Relaxed point defects in ZnAl2GeN4 (I-42m)

Each is one defect in a periodic cell, named by the atoms that it adds and removes. Nearby atoms may have rearranged, and its site needn't be the most stable one. Unless it was free, the lattice is the bulk crystal's, which may come from another functional.

One interstitial Ge atom (Al20Ge11N40Zn10, charge +4), relaxed in r2SCAN+rVV10:
81
Lattice="-4.4543 0 8.71 -8.9087 4.4543 0 -6.6815 -6.6815 -4.355" pbc="T T T"
Zn -15.585 -2.231 -4.334
N -7.86 -5.52 -3.19
N -9.93 -3.402 -3.172
Al -6.852 -4.408 -2.163
Al -13.3 -2.406 -2.175
Al -8.891 -2.219 -2.153
Al -10.92 -0.034 -2.181
Al -11.096 -4.471 -2.143
Zn -13.33 0.022 -2.087
N -10.067 -5.626 -1.091
N -12.142 -3.293 -1.085
N -7.74 -3.247 -1.073
N -10.041 -1.183 -1.077
N -5.652 -1.124 -1.087
N -7.732 1.2 -1.108
N -14.464 -1.104 -0.975
N -12.229 1.144 -0.969
Ge -11.095 -2.242 0.016
Ge -6.694 -2.174 0.017
Ge -6.663 2.222 0.018
Zn -8.93 -4.446 0.063
Ge -15.619 -2.266 0.108
Zn -8.858 0.024 0.055
Zn -4.439 0.042 0.058
Ge -11.071 2.291 0.108
Ge -13.337 0.02 0.283
N -14.52 -3.275 1.19
N -5.575 -3.292 1.169
N -10.098 -3.235 1.201
N -16.632 -1.159 1.189
N -7.688 -1.175 1.194
N -3.266 -1.158 1.191
N -12.203 -1.131 1.177
N -10.06 1.184 1.188
N -5.62 1.206 1.184
N -7.735 3.272 1.157
Al -11.156 -4.445 2.189
Al -17.815 -2.25 2.193
Al -8.899 -2.184 2.197
Al -15.599 -0.015 2.24
Al -6.655 0.028 2.22
Al -2.222 0.016 2.234
Al -8.881 2.234 2.222
Al -13.377 -2.265 2.262
Al -4.41 -2.159 2.272
Al -11.07 0.048 2.265
N -9.979 -5.52 3.197
N -16.759 -3.399 3.24
N -7.827 -3.362 3.205
N -14.389 -1.025 3.238
N -5.495 -1.03 3.249
N -12.294 1.065 3.234
N -7.843 1.065 3.242
N -9.91 3.445 3.239
N -12.3 -3.404 3.255
N -9.937 -1.037 3.254
Ge -8.911 -4.443 4.193
Zn -15.527 -2.284 4.333
Zn -11.178 -2.163 4.341
Ge -13.365 -4.459 4.38
Zn -6.664 -2.194 4.385
Ge -13.331 0.022 4.376
Ge -8.888 0.037 4.378
Ge -4.445 0.013 4.396
Zn -11.111 2.246 4.397
Zn -6.672 2.21 4.403
N -9.974 -3.37 5.489
N -16.724 -1.06 5.477
N -12.312 -1.028 5.535
N -7.828 -1.016 5.517
N -14.378 1.086 5.508
N -9.946 1.054 5.525
N -5.494 1.053 5.53
N -12.302 3.409 5.517
Al -8.951 -2.011 6.536
Al -11.152 0.049 6.557
Al -6.662 0.025 6.566
Al -8.903 2.214 6.572
Al -13.337 2.254 6.562
N -5.65 -1.195 7.59
N -7.719 1.182 7.601

One interstitial Ge atom (Al20Ge11N40Zn10, charge +2), loosely relaxed in r2SCAN+rVV10:
81
Lattice="-4.4543 0 8.71 -8.9087 4.4543 0 -6.6815 -6.6815 -4.355" pbc="T T T"
N -7.903 -5.525 -3.221
N -9.956 -3.403 -3.176
N -12.334 -1.027 -3.125
Al -10.953 0.017 -2.267
Al -11.122 -4.465 -2.151
Al -6.828 -4.468 -2.192
Al -13.366 -2.373 -2.199
Al -8.905 -2.228 -2.154
Zn -13.337 0.031 -1.489
N -11.997 1.361 -1.461
N -14.633 -1.276 -1.23
N -10.075 -5.621 -1.108
N -12.171 -3.285 -1.11
N -7.738 -3.27 -1.105
N -10.079 -1.167 -1.116
N -5.622 -1.173 -1.122
N -7.721 1.177 -1.146
Zn -13.354 -4.455 0.039
Zn -8.913 -4.451 0.046
Ge -11.117 -2.243 0.013
Ge -6.688 -2.213 0.013
Zn -8.867 0.006 0.015
Zn -4.447 0.025 0.019
Ge -11.136 2.222 0.035
Ge -6.673 2.205 -0.005
Zn -8.914 4.45 0.008
Ge -15.606 -2.242 0.055
Ge -12.974 0.384 0.787
N -7.737 3.246 1.11
N -14.545 -3.281 1.171
N -10.074 -3.251 1.181
N -16.639 -1.177 1.179
N -7.704 -1.175 1.172
N -3.276 -1.143 1.162
N -10.036 1.172 1.151
N -5.623 1.191 1.159
N -5.731 -3.248 1.296
N -12.155 -1.286 1.291
Al -11.125 -4.433 2.216
Al -17.82 -2.227 2.207
Al -8.877 -2.222 2.211
Al -6.675 0.034 2.197
Al -2.231 0.008 2.21
Al -8.9 2.252 2.181
Al -13.392 -2.302 2.265
Al -4.441 -2.099 2.284
Al -15.647 -0.033 2.272
Al -10.997 0.004 2.262
N -9.952 -5.495 3.242
N -16.767 -3.395 3.239
N -12.292 1.04 3.188
N -7.849 1.099 3.207
N -9.951 3.416 3.23
N -12.304 -3.426 3.281
N -7.867 -3.399 3.283
N -14.409 -1.058 3.251
N -9.899 -1.06 3.282
N -5.509 -0.981 3.268
Ge -13.306 -0.015 4.349
Ge -13.394 -4.467 4.376
Ge -8.921 -4.456 4.366
Zn -15.591 -2.253 4.392
Zn -11.132 -2.227 4.378
Zn -6.665 -2.196 4.384
Ge -4.445 0.047 4.407
Ge -8.875 0.077 4.359
Zn -11.127 2.257 4.385
N -14.31 1.079 5.438
N -12.297 -1.064 5.519
N -7.812 -0.939 5.461
N -9.967 1.06 5.509
N -5.482 1.086 5.544
N -12.305 3.426 5.516
N -9.938 -3.431 5.598
Al -8.885 -2.04 6.443
Al -11.136 0.009 6.543
Al -13.343 2.251 6.549
Al -6.651 0.031 6.566
Al -8.923 2.227 6.552
N -5.626 -1.176 7.592
N -7.74 1.191 7.573

One interstitial Ge atom (Al20Ge11N40Zn10, charge +3, atomic moments summing to 0.7 μB), loosely relaxed in r2SCAN+rVV10:
81
Lattice="-4.4543 0 8.71 -8.9087 4.4543 0 -6.6815 -6.6815 -4.355" pbc="T T T"
Zn -15.577 -2.216 -4.342
N -7.905 -5.528 -3.226
N -9.956 -3.399 -3.182
N -12.331 -1.015 -3.115
Al -11.12 -4.466 -2.156
Al -6.837 -4.468 -2.196
Al -13.367 -2.386 -2.202
Al -8.903 -2.226 -2.165
Al -10.947 0.014 -2.238
Zn -13.349 0.008 -1.547
N -12.022 1.336 -1.314
N -14.641 -1.283 -1.223
N -10.075 -5.621 -1.112
N -12.171 -3.286 -1.111
N -7.739 -3.267 -1.108
N -10.067 -1.168 -1.111
N -5.628 -1.159 -1.118
N -7.725 1.177 -1.143
Zn -13.354 -4.458 0.038
Zn -8.918 -4.45 0.041
Ge -11.101 -2.253 -0.006
Ge -6.699 -2.195 -0.007
Zn -8.864 0.007 0.021
Zn -4.446 0.031 0.023
Ge -6.672 2.203 -0.006
Ge -15.617 -2.252 0.06
Ge -11.072 2.285 0.051
Ge -13.059 0.297 0.739
N -7.743 3.238 1.112
N -14.541 -3.279 1.171
N -10.081 -3.245 1.181
N -16.64 -1.171 1.174
N -7.699 -1.182 1.176
N -3.275 -1.163 1.161
N -10.057 1.17 1.157
N -5.623 1.191 1.159
N -5.693 -3.241 1.271
N -12.147 -1.249 1.273
Al -11.126 -4.432 2.215
Al -17.82 -2.226 2.204
Al -8.879 -2.221 2.209
Al -6.672 0.034 2.199
Al -2.231 0.01 2.213
Al -8.897 2.243 2.193
Al -13.395 -2.305 2.268
Al -4.439 -2.089 2.292
Al -15.651 -0.035 2.266
Al -10.989 0.005 2.28
N -9.946 -5.489 3.239
N -16.769 -3.393 3.239
N -14.411 -1.052 3.237
N -12.31 1.03 3.154
N -7.85 1.084 3.216
N -9.953 3.412 3.228
N -12.299 -3.416 3.277
N -7.857 -3.393 3.27
N -9.897 -1.066 3.287
N -5.509 -0.982 3.269
Ge -13.322 -0.012 4.347
Ge -13.394 -4.462 4.371
Ge -8.913 -4.45 4.355
Zn -15.591 -2.253 4.388
Zn -11.132 -2.223 4.386
Zn -6.664 -2.193 4.378
Ge -8.868 0.06 4.373
Ge -4.444 0.051 4.405
Zn -11.125 2.253 4.378
N -12.302 -1.052 5.512
N -7.806 -0.966 5.486
N -14.329 1.083 5.45
N -9.965 1.058 5.503
N -5.481 1.088 5.541
N -12.3 3.424 5.506
N -9.925 -3.429 5.606
Al -8.893 -2.037 6.477
Al -11.14 0.018 6.537
Al -13.331 2.253 6.542
Al -6.648 0.041 6.562
Al -8.924 2.227 6.553
N -5.607 -1.161 7.581
N -7.74 1.19 7.573

One interstitial Ge atom (Al20Ge11N40Zn10, charge +1, atomic moments summing to 0.7 μB), relaxed in r2SCAN+rVV10:
81
Lattice="-4.4543 0 8.71 -8.9087 4.4543 0 -6.6815 -6.6815 -4.355" pbc="T T T"
N -7.919 -5.523 -3.23
N -9.956 -3.4 -3.172
Al -10.965 0.023 -2.26
Al -6.834 -4.474 -2.205
Al -13.375 -2.378 -2.212
Al -11.12 -4.462 -2.144
Al -8.902 -2.229 -2.142
Zn -13.363 0.014 -1.489
N -11.967 1.391 -1.501
N -14.701 -1.345 -1.329
N -7.716 1.171 -1.153
N -10.069 -5.616 -1.101
N -12.172 -3.278 -1.111
N -7.729 -3.273 -1.099
N -10.083 -1.168 -1.113
N -5.616 -1.18 -1.116
Zn -13.352 -4.452 0.04
Ge -15.608 -2.243 0.027
Ge -11.125 -2.234 0.028
Ge -6.676 -2.219 0.032
Zn -8.868 0.009 0.018
Zn -4.439 0.021 0.023
Ge -11.169 2.194 0.043
Ge -6.668 2.195 -0.011
Zn -8.92 4.446 0.011
Zn -8.907 -4.448 0.052
Ge -13.011 0.358 0.69
N -7.732 3.23 1.095
N -14.542 -3.269 1.164
N -10.071 -3.255 1.183
N -16.625 -1.175 1.178
N -7.707 -1.168 1.173
N -3.275 -1.129 1.168
N -10.024 1.175 1.15
N -5.616 1.191 1.162
N -5.732 -3.212 1.342
N -12.124 -1.284 1.325
Al -11.126 -4.433 2.219
Al -17.812 -2.22 2.211
Al -8.885 -2.209 2.214
Al -11.042 0.038 2.244
Al -6.663 0.025 2.202
Al -2.231 0.003 2.211
Al -8.902 2.251 2.176
Al -13.385 -2.286 2.259
Al -4.409 -2.143 2.276
Al -15.635 -0.021 2.274
N -9.95 -5.492 3.245
N -16.76 -3.395 3.239
N -7.84 1.102 3.206
N -9.974 3.391 3.239
N -12.31 -3.425 3.278
N -7.872 -3.394 3.285
N -14.404 -1.053 3.257
N -9.911 -1.036 3.269
N -5.485 -0.99 3.264
N -12.268 1.057 3.26
Ge -13.401 -4.465 4.372
Ge -8.922 -4.451 4.371
Zn -15.587 -2.246 4.393
Zn -11.131 -2.215 4.366
Zn -6.654 -2.196 4.384
Ge -13.296 -0.011 4.362
Ge -4.441 0.043 4.409
Ge -8.878 0.081 4.352
Zn -11.134 2.254 4.417
N -14.308 1.074 5.445
N -12.294 -1.072 5.531
N -7.813 -0.933 5.452
N -9.956 1.057 5.523
N -5.483 1.087 5.545
N -12.307 3.438 5.537
N -9.948 -3.424 5.589
N -16.787 -1.033 5.578
Al -8.876 -2.049 6.444
Al -11.127 0 6.546
Al -8.916 2.234 6.546
Al -6.65 0.023 6.57
Al -13.353 2.254 6.561
N -5.63 -1.173 7.607
N -7.742 1.195 7.567

N in place of one Zn atom (Al20Ge10N41Zn9, charge +1), loosely relaxed in r2SCAN+rVV10:
80
Lattice="-4.4543 0 8.71 -8.9087 4.4543 0 -6.6815 -6.6815 -4.355" pbc="T T T"
N -7.87 -5.437 -3.191
N -9.964 -3.409 -3.21
Al -11.139 -4.462 -2.18
Al -6.686 -4.457 -2.154
Al -13.363 -2.228 -2.153
Al -8.904 -2.239 -2.171
Al -11.105 0.002 -2.141
N -10.083 -5.647 -1.158
N -12.176 -3.278 -1.133
N -7.728 -3.277 -1.125
N -14.545 -1.176 -1.124
N -10.077 -1.196 -1.122
N -5.643 -1.18 -1.131
N -12.184 1.176 -1.138
N -7.727 1.174 -1.145
Zn -8.917 -4.468 -0.014
Ge -15.592 -2.236 -0.003
Ge -11.138 -2.233 0.009
Ge -6.685 -2.228 0.015
Zn -13.36 0.007 0.007
Zn -8.899 -0.002 0.012
Zn -4.452 -0.005 0.004
Ge -11.119 2.242 -0.004
Ge -6.685 2.213 -0.002
N -14.545 -3.275 1.145
N -12.177 -1.184 1.148
N -3.273 -1.185 1.139
N -10.087 1.186 1.137
N -5.637 1.172 1.143
N -10.094 -3.31 1.17
N -5.646 -3.284 1.157
N -16.662 -1.191 1.164
N -7.738 -1.198 1.161
N -7.666 3.275 1.154
Al -11.261 -4.398 2.108
Al -17.756 -2.351 2.109
Al -2.207 -0.009 2.144
Al -8.919 2.255 2.145
Al -13.374 -2.216 2.171
Al -8.929 -2.229 2.185
Al -4.455 -2.231 2.174
Al -15.589 -0.018 2.181
Al -11.134 0.007 2.171
Al -6.691 -0.001 2.174
N -7.903 -3.451 3.211
N -16.76 -3.425 3.217
N -12.332 -3.402 3.22
N -14.414 -1.052 3.213
N -5.512 -1.054 3.209
N -9.963 -1.048 3.207
N -12.322 1.04 3.205
N -7.873 1.057 3.194
N -9.955 3.414 3.205
N -10.079 -5.643 3.385
N -10.812 -6.363 4.078
Zn -15.577 -2.235 4.35
Ge -8.917 0.009 4.341
Ge -4.452 -0.007 4.334
Zn -11.129 2.202 4.326
Zn -6.703 2.222 4.327
Ge -13.376 -4.461 4.356
Zn -11.14 -2.213 4.352
Zn -6.668 -2.219 4.373
Ge -13.356 -0.01 4.354
Ge -8.816 -4.366 4.501
N -9.967 -3.392 5.525
N -16.748 -1.061 5.53
N -12.316 -1.059 5.502
N -7.879 -1.046 5.482
N -14.408 1.025 5.491
N -9.962 1.044 5.495
N -5.505 1.029 5.489
N -12.324 3.399 5.489
Al -11.139 -0.006 6.532
Al -6.693 -0.009 6.531
Al -13.364 2.213 6.532
Al -8.901 2.21 6.522
Al -8.902 -2.201 6.562
N -5.69 -1.242 7.474
N -7.73 1.179 7.562

N in place of one Zn atom (Al20Ge10N41Zn9, charge +3), loosely relaxed in r2SCAN+rVV10:
80
Lattice="-4.4543 0 8.71 -8.9087 4.4543 0 -6.6815 -6.6815 -4.355" pbc="T T T"
N -7.829 -5.526 -3.232
N -9.946 -3.438 -3.21
Al -11.168 -4.442 -2.193
Al -8.914 -2.236 -2.176
Al -13.379 -2.144 -2.172
Al -11.097 0.018 -2.15
Al -6.679 -4.442 -2.15
N -10.119 -5.627 -1.176
N -12.246 -3.267 -1.193
N -7.746 1.149 -1.165
N -7.754 -3.295 -1.142
N -14.551 -1.162 -1.12
N -10.102 -1.21 -1.132
N -5.647 -1.189 -1.131
N -12.089 1.279 -1.142
Ge -6.678 2.202 -0.11
Zn -8.942 -4.465 -0.008
Ge -11.17 -2.254 -0.002
Ge -15.598 -2.219 0.023
Ge -6.702 -2.248 0.004
Zn -13.339 0.032 0.019
Zn -8.917 -0.043 0.001
Zn -4.491 0.007 -0.006
Ge -11.106 2.258 0.092
N -7.973 3.524 0.826
N -5.657 -3.294 1.149
N -12.184 -1.185 1.14
N -3.29 -1.15 1.147
N -10.079 1.164 1.148
N -5.725 1.238 1.136
N -14.545 -3.265 1.152
N -10.136 -3.339 1.167
N -16.692 -1.19 1.166
N -7.761 -1.219 1.152
Al -17.812 -2.316 2.132
Al -11.228 -4.485 2.175
Al -8.957 -2.261 2.179
Al -13.368 -2.215 2.186
Al -4.481 -2.238 2.172
Al -15.615 -0.024 2.184
Al -11.141 -0.021 2.19
Al -6.734 -0.005 2.156
Al -2.242 0.006 2.188
Al -8.985 2.246 2.17
N -7.97 -3.508 3.214
N -16.755 -3.407 3.2
N -12.317 -3.412 3.224
N -9.948 -1.052 3.227
N -5.544 -1.051 3.182
N -14.421 -1.04 3.226
N -12.323 1.049 3.199
N -7.883 1.1 3.164
N -9.956 3.436 3.208
N -10.202 -5.843 3.44
Ge -13.362 -4.461 4.341
Zn -6.717 -2.247 4.327
Ge -8.896 0.017 4.343
Ge -4.48 -0.007 4.305
Zn -11.122 2.201 4.321
Zn -6.708 2.244 4.335
Zn -15.567 -2.23 4.355
Zn -11.138 -2.219 4.362
Ge -13.364 0.01 4.354
Ge -8.932 -4.485 4.457
N -12.321 3.404 5.444
N -9.96 -3.401 5.531
N -12.333 -1.051 5.495
N -16.742 -1.046 5.524
N -7.815 -1.027 5.512
N -9.952 1.043 5.497
N -5.515 1.041 5.457
N -14.416 1.089 5.51
Al -8.888 -2.19 6.546
Al -11.129 -0.034 6.509
Al -6.667 0.07 6.524
Al -13.29 2.213 6.485
Al -8.891 2.215 6.515
N -7.732 1.167 7.579
N -5.303 -0.947 7.783
N -13.196 4.297 8.582

N in place of one Zn atom (Al20Ge10N41Zn9, charge -1), loosely relaxed in r2SCAN+rVV10:
80
Lattice="-4.4543 0 8.71 -8.9087 4.4543 0 -6.6815 -6.6815 -4.355" pbc="T T T"
N -7.902 -5.428 -3.241
N -9.98 -3.399 -3.225
Al -11.151 -4.458 -2.189
Al -6.638 -4.501 -2.25
Al -8.904 -2.252 -2.182
Al -13.43 -2.215 -2.239
Al -11.125 -0.009 -2.159
N -10.076 -5.643 -1.168
N -12.191 -3.262 -1.156
N -7.709 -3.301 -1.165
N -7.728 1.159 -1.158
N -14.566 -1.189 -1.117
N -10.077 -1.205 -1.134
N -5.635 -1.184 -1.146
N -12.201 1.146 -1.131
Zn -8.902 -4.465 -0.022
Ge -15.624 -2.229 0.007
Ge -11.141 -2.25 -0.001
Ge -6.681 -2.244 -0.015
Zn -13.372 -0.018 -0.001
Zn -8.907 -0.005 -0.004
Zn -4.431 -0.022 -0.009
Ge -11.109 2.232 -0.03
Ge -6.687 2.188 0.009
N -14.565 -3.279 1.139
N -5.639 -3.284 1.145
N -12.183 -1.196 1.144
N -7.727 -1.196 1.137
N -3.267 -1.204 1.134
N -5.602 1.132 1.129
N -10.095 1.162 1.138
N -10.088 -3.306 1.162
N -16.684 -1.192 1.187
N -7.632 3.133 1.226
Al -2.203 -0.006 2.119
Al -11.18 -4.459 2.187
Al -17.866 -2.255 2.225
Al -13.38 -2.229 2.159
Al -8.909 -2.23 2.174
Al -4.45 -2.233 2.168
Al -15.598 -0.001 2.18
Al -11.14 -0.006 2.165
Al -6.679 -0.01 2.171
Al -8.911 2.219 2.155
N -16.789 -3.423 3.216
N -12.338 -3.397 3.2
N -7.846 -3.391 3.208
N -14.418 -1.055 3.199
N -9.964 -1.055 3.199
N -5.494 -1.053 3.21
N -12.322 1.034 3.205
N -7.873 1.023 3.21
N -9.967 3.406 3.198
N -10.012 -5.47 3.359
Ge -13.399 -4.446 4.324
Zn -15.61 -2.226 4.348
Zn -11.14 -2.23 4.346
Ge -4.447 0.004 4.345
Zn -11.151 2.23 4.345
Zn -6.695 2.23 4.325
Ge -8.868 -4.396 4.409
Zn -6.662 -2.218 4.376
Ge -13.368 -0.014 4.35
Ge -8.916 -0.013 4.351
N -10.679 -6.131 4.583
N -9.94 -3.358 5.506
N -12.32 -1.065 5.491
N -16.752 -1.039 5.506
N -7.87 -1.045 5.492
N -14.403 1.022 5.495
N -9.975 1.038 5.484
N -5.504 1.048 5.488
N -12.326 3.408 5.505
Al -11.143 -0.014 6.525
Al -6.663 -0.022 6.546
Al -8.932 2.219 6.517
Al -8.889 -2.218 6.551
Al -13.384 2.233 6.556
N -5.702 -1.252 7.487
N -7.746 1.181 7.535

N in place of one Zn atom (Al20Ge10N41Zn9, charge -3), loosely relaxed in r2SCAN+rVV10:
80
Lattice="-4.4543 0 8.71 -8.9087 4.4543 0 -6.6815 -6.6815 -4.355" pbc="T T T"
N -10.011 -3.378 -3.21
N -8.016 -5.394 -3.039
Al -13.398 -2.251 -2.256
Al -11.134 -4.466 -2.16
Al -6.698 -4.456 -2.206
Al -8.942 -2.241 -2.164
Al -11.189 -0.007 -2.183
N -14.524 -1.189 -1.189
N -10.119 -5.663 -1.094
N -12.195 -3.274 -1.145
N -7.752 -3.254 -1.107
N -10.126 -1.177 -1.14
N -5.636 -1.153 -1.095
N -7.726 1.143 -1.136
N -12.207 1.161 -1.103
Ge -15.538 -2.268 -0.077
Zn -8.936 -4.477 0.049
Ge -11.169 -2.233 0.013
Ge -6.702 -2.221 0.018
Zn -13.409 -0.005 -0.001
Zn -8.925 -0.016 -0.001
Zn -4.421 -0.003 0.034
Ge -11.106 2.225 0.006
Ge -6.69 2.205 0.019
N -16.558 -1.245 1.049
N -14.535 -3.317 1.119
N -12.228 -1.179 1.146
N -5.678 -3.286 1.17
N -10.127 -3.245 1.165
N -7.744 -1.174 1.168
N -3.278 -1.219 1.175
N -10.099 1.139 1.162
N -5.608 1.141 1.16
N -7.672 3.17 1.187
Al -17.695 -2.424 2.031
Al -8.89 2.211 2.138
Al -13.417 -2.221 2.172
Al -8.934 -2.232 2.196
Al -4.478 -2.249 2.192
Al -15.69 -0.02 2.196
Al -11.157 -0.028 2.178
Al -6.674 -0.011 2.197
Al -2.231 -0.003 2.188
Al -11.113 -4.502 2.31
N -9.537 -5.471 2.721
N -16.722 -3.512 3.196
N -12.395 -3.341 3.215
N -9.978 -1.051 3.229
N -5.51 -1.066 3.238
N -14.467 -1.043 3.203
N -12.349 0.998 3.204
N -7.866 1.016 3.226
N -9.953 3.36 3.191
N -7.899 -3.368 3.256
N -10.626 -5.378 3.906
Zn -15.646 -2.232 4.347
Zn -11.123 2.152 4.304
Ge -13.338 -4.456 4.396
Ge -9.056 -4.481 4.361
Zn -11.152 -2.259 4.378
Zn -6.709 -2.237 4.387
Ge -13.405 -0.029 4.363
Ge -8.897 -0.034 4.369
Ge -4.455 -0.026 4.408
Zn -6.645 2.186 4.357
N -12.31 3.278 5.448
N -12.341 -1.054 5.516
N -16.806 -1.039 5.474
N -7.847 -1.03 5.545
N -14.429 1.016 5.51
N -9.952 1.012 5.503
N -5.49 1.029 5.54
N -9.956 -3.305 5.604
Al -11.142 -0.019 6.543
Al -8.856 2.16 6.533
Al -8.895 -2.196 6.591
Al -6.611 -0.024 6.612
Al -13.377 2.203 6.569
N -5.662 -1.275 7.54
N -7.694 1.157 7.593

N in place of one Zn atom (Al20Ge10N41Zn9, charge -2, atomic moments summing to 0.7 μB), loosely relaxed in r2SCAN+rVV10:
80
Lattice="-4.4543 0 8.71 -8.9087 4.4543 0 -6.6815 -6.6815 -4.355" pbc="T T T"
N -10.003 -3.388 -3.208
N -7.994 -5.42 -3.066
Al -11.14 -4.47 -2.165
Al -6.703 -4.471 -2.201
Al -13.395 -2.263 -2.224
Al -8.933 -2.245 -2.166
Al -11.161 -0.008 -2.161
N -14.527 -1.186 -1.172
N -10.12 -5.664 -1.106
N -12.191 -3.281 -1.136
N -7.741 -3.264 -1.117
N -10.11 -1.189 -1.129
N -5.638 -1.168 -1.107
N -7.726 1.149 -1.137
N -12.201 1.163 -1.112
Ge -15.556 -2.256 -0.059
Zn -8.932 -4.474 0.016
Ge -11.158 -2.242 0.015
Ge -6.697 -2.228 0.016
Zn -13.39 -0.007 0
Zn -8.917 -0.013 0.006
Zn -4.43 -0.007 0.028
Ge -11.104 2.236 0
Ge -6.697 2.214 0.02
N -14.543 -3.301 1.128
N -16.587 -1.222 1.079
N -12.212 -1.186 1.149
N -10.124 -3.278 1.171
N -5.665 -3.288 1.165
N -7.744 -1.19 1.17
N -3.279 -1.215 1.167
N -5.618 1.144 1.153
N -10.097 1.15 1.156
N -7.682 3.203 1.174
Al -17.697 -2.394 2.043
Al -8.893 2.228 2.134
Al -11.181 -4.493 2.244
Al -13.405 -2.222 2.175
Al -8.934 -2.242 2.194
Al -4.47 -2.246 2.188
Al -15.647 -0.017 2.189
Al -11.149 -0.019 2.175
Al -6.68 -0.011 2.191
Al -2.232 -0.006 2.181
N -9.645 -5.511 2.84
N -16.733 -3.491 3.198
N -12.381 -3.36 3.215
N -7.9 -3.407 3.248
N -9.974 -1.055 3.22
N -5.515 -1.072 3.232
N -14.451 -1.047 3.209
N -12.34 1.007 3.207
N -7.872 1.023 3.217
N -9.957 3.371 3.2
N -10.617 -5.37 3.9
Zn -15.625 -2.244 4.347
Zn -11.127 2.168 4.317
Zn -6.672 2.195 4.35
Ge -13.349 -4.469 4.396
Ge -8.968 -4.466 4.426
Zn -11.156 -2.24 4.366
Zn -6.701 -2.241 4.386
Ge -13.391 -0.023 4.365
Ge -8.904 -0.026 4.361
Ge -4.463 -0.028 4.39
N -16.784 -1.06 5.501
N -12.334 -1.058 5.514
N -7.859 -1.041 5.526
N -14.422 1.018 5.512
N -9.955 1.017 5.501
N -5.513 1.019 5.523
N -12.311 3.315 5.464
N -9.957 -3.33 5.568
Al -11.142 -0.015 6.543
Al -8.87 2.17 6.532
Al -8.898 -2.203 6.581
Al -6.639 -0.033 6.596
Al -13.376 2.215 6.572
N -5.659 -1.25 7.539
N -7.707 1.16 7.584

N in place of one Al atom (Al19Ge10N41Zn10, charge -2), loosely relaxed in r2SCAN+rVV10:
80
Lattice="-4.4543 0 8.71 -8.9087 4.4543 0 -6.6815 -6.6815 -4.355" pbc="T T T"
Zn -6.674 -6.56 -4.237
N -8.183 -5.721 -3.423
N -9.985 -3.391 -3.223
N -5.858 -5.015 -2.535
Al -13.325 -2.144 -2.277
Al -11.136 -4.441 -2.181
Al -8.913 -2.25 -2.156
Al -11.101 0.019 -2.172
N -12.186 -3.249 -1.167
N -14.362 -1.054 -1.179
N -10.135 -5.634 -1.121
N -7.838 -3.191 -1.065
N -10.096 -1.152 -1.129
N -5.647 -1.181 -1.132
N -12.133 1.186 -1.112
N -7.729 1.18 -1.142
Ge -15.597 -2.079 -0.092
Zn -13.368 -4.411 -0.009
Zn -8.913 -4.421 -0.047
Ge -11.139 -2.215 -0.005
Ge -6.747 -2.241 -0.015
Zn -8.907 -0.004 0.025
Zn -4.44 0.009 -0.015
Ge -6.676 2.231 -0.006
Ge -11.113 2.254 0.033
Zn -13.321 0.073 0.058
N -14.564 -3.183 1.072
N -16.661 -1.152 1.138
N -5.635 1.181 1.146
N -7.704 3.271 1.146
N -10.129 -3.267 1.168
N -5.665 -3.26 1.155
N -12.168 -1.163 1.159
N -7.741 -1.156 1.198
N -3.341 -1.24 1.16
N -10.075 1.189 1.191
Al -11.154 -4.448 2.205
Al -17.832 -2.202 2.163
Al -13.358 -2.214 2.163
Al -8.929 -2.234 2.19
Al -4.499 -2.243 2.194
Al -15.605 0.012 2.166
Al -11.126 -0.011 2.215
Al -6.69 0.011 2.193
Al -2.303 0 2.158
Al -8.893 2.26 2.194
N -9.941 -5.484 3.209
N -16.791 -3.393 3.18
N -12.348 -3.408 3.222
N -7.864 -3.403 3.209
N -14.396 -1.026 3.181
N -5.524 -1.043 3.237
N -12.321 1.051 3.218
N -7.875 1.051 3.24
N -9.952 3.465 3.189
N -9.99 -1.105 3.282
Ge -13.432 -4.485 4.339
Zn -15.542 -2.249 4.297
Zn -11.14 2.267 4.327
Ge -8.852 -4.502 4.378
Zn -6.702 -2.232 4.372
Ge -13.353 -0.012 4.359
Ge -8.927 -0.019 4.374
Ge -4.484 0.016 4.376
Zn -11.152 -2.393 4.512
N -16.615 -1.056 5.446
N -12.32 -1.06 5.507
N -7.898 -1.079 5.527
N -14.386 1.058 5.493
N -9.996 1.058 5.468
N -5.534 1.057 5.519
N -12.324 3.42 5.498
N -9.87 -3.607 5.675
Al -8.946 2.281 6.445
Al -11.141 -0.01 6.535
Al -13.363 2.24 6.542
Al -8.914 -2.27 6.613
Al -6.711 0.003 6.564
N -7.824 1.222 7.458
N -5.634 -1.19 7.556
